Relaxed crystal structures

C (Immm), relaxed in r2SCAN+rVV10:
{"group": "Immm", "cell": {"a": 9.003, "b": 9.104, "c": 15.003}, "sites": [["C", "8l", 0, 0.0871, 0.053], ["C", "8m", 0.4229, 0, 0.2719], ["C", "8n", 0.4119, 0.412, 0], ["C", "16o", 0.0802, 0.2477, 0.1704], ["C", "16o", 0.1302, 0.1648, 0.0961], ["C", "16o", 0.1574, 0.3723, 0.1985], ["C", "16o", 0.166, 0.1597, 0.4222], ["C", "16o", 0.2133, 0.0807, 0.3491], ["C", "16o", 0.2477, 0.2855, 0.451]]}
